Relaxed structures: Zn0.9375Mg0.0625Se/In0.75Al0.25P on In0.75Ga0.25P(110)

Each layer is strained to the substrate's lattice, and an alloy is one quasirandom cell.

Bulk In0.75Al0.25P, strained in its (110) plane (4 Al, 12 In and 16 P atoms), relaxed in r2SCAN+rVV10:
32
Lattice="8.1642 0 0 0 11.546 0 0 0 8.1694" pbc="T T T"
P 2.044 9.956 0.918
P 2.051 4.305 1.022
P 6.114 4.333 1.016
In 0.017 5.806 0.998
In 4.066 5.803 0.999
P 6.124 10.045 1.023
In 0.023 11.51 1.005
In 4.062 11.516 1.006
P 0.007 1.441 3.073
In 2.06 2.91 3.124
In 6.1 2.915 3.126
In 2.057 8.638 3.113
In 6.106 8.632 3.119
P 4.069 1.351 3.176
P 4.081 7.125 3.164
P 0.001 7.154 3.171
P 2.041 4.511 5.106
P 6.122 4.537 5.122
Al 0.017 5.811 5.121
Al 4.065 5.804 5.122
P 6.021 10.191 5.109
In 0.021 11.516 5.122
Al 4.064 11.524 5.124
P 2.145 10.1 5.209
P 4.081 1.378 7.037
P 0.102 7.242 7.031
P 3.981 7.215 7.042
P 0 1.468 7.14
In 2.062 2.915 7.09
In 6.101 2.919 7.094
Al 2.06 8.632 7.095
In 6.108 8.628 7.096

A superlattice of the two layers (8 Al, 24 In, 2 Mg, 32 P, 32 Se and 30 Zn atoms), relaxed in r2SCAN:
128
Lattice="8.1642 0 0 0 11.546 0 0 0 32.144" pbc="T T T"
Zn 4.075 0.029 0.847
Zn 0.012 0.023 0.919
Zn 0.022 5.878 0.852
Zn 4.061 5.867 0.882
Se 2.045 10.053 0.907
Se 6.12 4.447 1.041
Se 6.125 10.144 1.024
Se 2.044 4.414 1.059
Se 0.009 1.455 2.935
Se 4.076 1.45 2.884
Zn 6.124 2.864 2.946
Se -0.001 7.229 2.935
Se 4.086 7.235 2.947
Zn 2.042 8.627 2.941
Zn 2.043 2.853 2.955
Zn 6.126 8.637 2.962
Zn 0.015 0.008 4.908
Zn 4.073 0.011 4.876
Se 2.043 4.314 4.916
Se 6.122 4.331 4.919
Zn 0.014 5.728 4.891
Zn 4.068 5.73 4.897
Se 2.044 10.125 4.895
Se 6.126 10.181 4.865
Se 0.003 1.456 6.894
Se 4.081 1.452 6.878
Zn 2.043 2.859 6.897
Zn 6.123 2.863 6.896
Se 0.059 7.171 6.876
Se 4.025 7.172 6.881
Zn 2.043 8.635 6.868
Mg 6.123 8.627 6.875
Se 2.042 4.322 8.871
Se 6.123 4.341 8.865
Zn 0.016 5.736 8.868
Zn 4.067 5.735 8.868
Se 2.042 10.105 8.852
Se 6.123 10.161 8.897
Zn 0.013 11.532 8.867
Zn 4.069 11.537 8.863
Se 0.006 1.464 10.826
Se 4.076 1.462 10.832
Zn 2.042 2.855 10.832
Zn 6.123 2.864 10.836
Se 4.083 7.224 10.829
Se 8.163 7.223 10.832
Zn 2.042 8.633 10.833
Zn 6.122 8.643 10.822
Se 6.124 10.161 12.746
Se 2.041 4.309 12.8
Se 6.121 4.334 12.811
Zn 0.017 5.718 12.783
Zn 4.063 5.719 12.777
Se 2.042 10.097 12.817
Zn 0.019 11.52 12.773
Zn 4.066 11.523 12.789
Se 0 1.476 14.725
Se 4.012 7.205 14.741
Se 4.08 1.47 14.761
Zn 2.039 2.908 14.84
Zn 6.123 2.912 14.842
Se 0.07 7.192 14.76
Mg 6.126 8.639 14.775
Zn 2.039 8.711 14.877
P 2.044 4.218 16.757
P 6.118 4.226 16.763
P 2.04 10.024 16.804
P 6.121 10.049 16.807
In 4.074 5.675 16.914
In 8.161 11.5 16.917
In 0.006 5.674 16.954
In 4.082 11.498 16.969
P 0.004 1.477 18.93
In 2.06 2.938 18.934
In 2.058 8.649 18.946
In 6.103 8.661 18.914
In 6.098 2.941 18.955
P 4.083 7.126 18.989
P 8.159 7.164 19.015
P 4.069 1.391 19.069
P 2.04 4.529 20.931
P 6.018 10.189 20.936
P 6.121 4.558 20.957
Al 0.015 5.831 20.97
Al 4.064 5.824 20.963
In 0.018 11.518 20.96
Al 4.064 11.529 20.984
P 2.145 10.1 21.054
P 4.08 1.387 22.887
In 2.06 2.925 22.912
In 6.102 2.928 22.922
P 3.978 7.227 22.886
P 0.102 7.255 22.879
Al 2.058 8.643 22.941
In 6.107 8.637 22.931
P -0.001 1.473 22.977
P 2.043 9.967 24.929
P 2.051 4.311 25.02
P 6.114 4.339 25.016
In 0.016 5.811 25.009
In 4.067 5.811 25.01
P 6.124 10.055 25.027
In 0.022 11.523 25.021
In 4.062 11.525 25.021
P 0.007 1.445 27.096
In 2.059 2.918 27.121
In 6.102 2.924 27.125
In 2.056 8.642 27.115
In 6.108 8.643 27.122
P 4.07 1.361 27.184
P 4.082 7.13 27.176
P 0 7.158 27.179
P 2.041 4.517 29.111
P 6.123 4.546 29.127
Al 0.019 5.825 29.136
Al 4.063 5.817 29.143
P 6.023 10.204 29.115
Al 4.064 11.541 29.135
P 2.145 10.11 29.205
In 0.022 11.539 29.167
In 2.058 2.873 31.046
In 6.106 2.875 31.044
Al 2.062 8.599 31.044
In 6.105 8.564 31.032
P 4.081 1.355 31.07
P 0.109 7.215 31.066
P 3.973 7.177 31.091
P 0.001 1.443 31.226
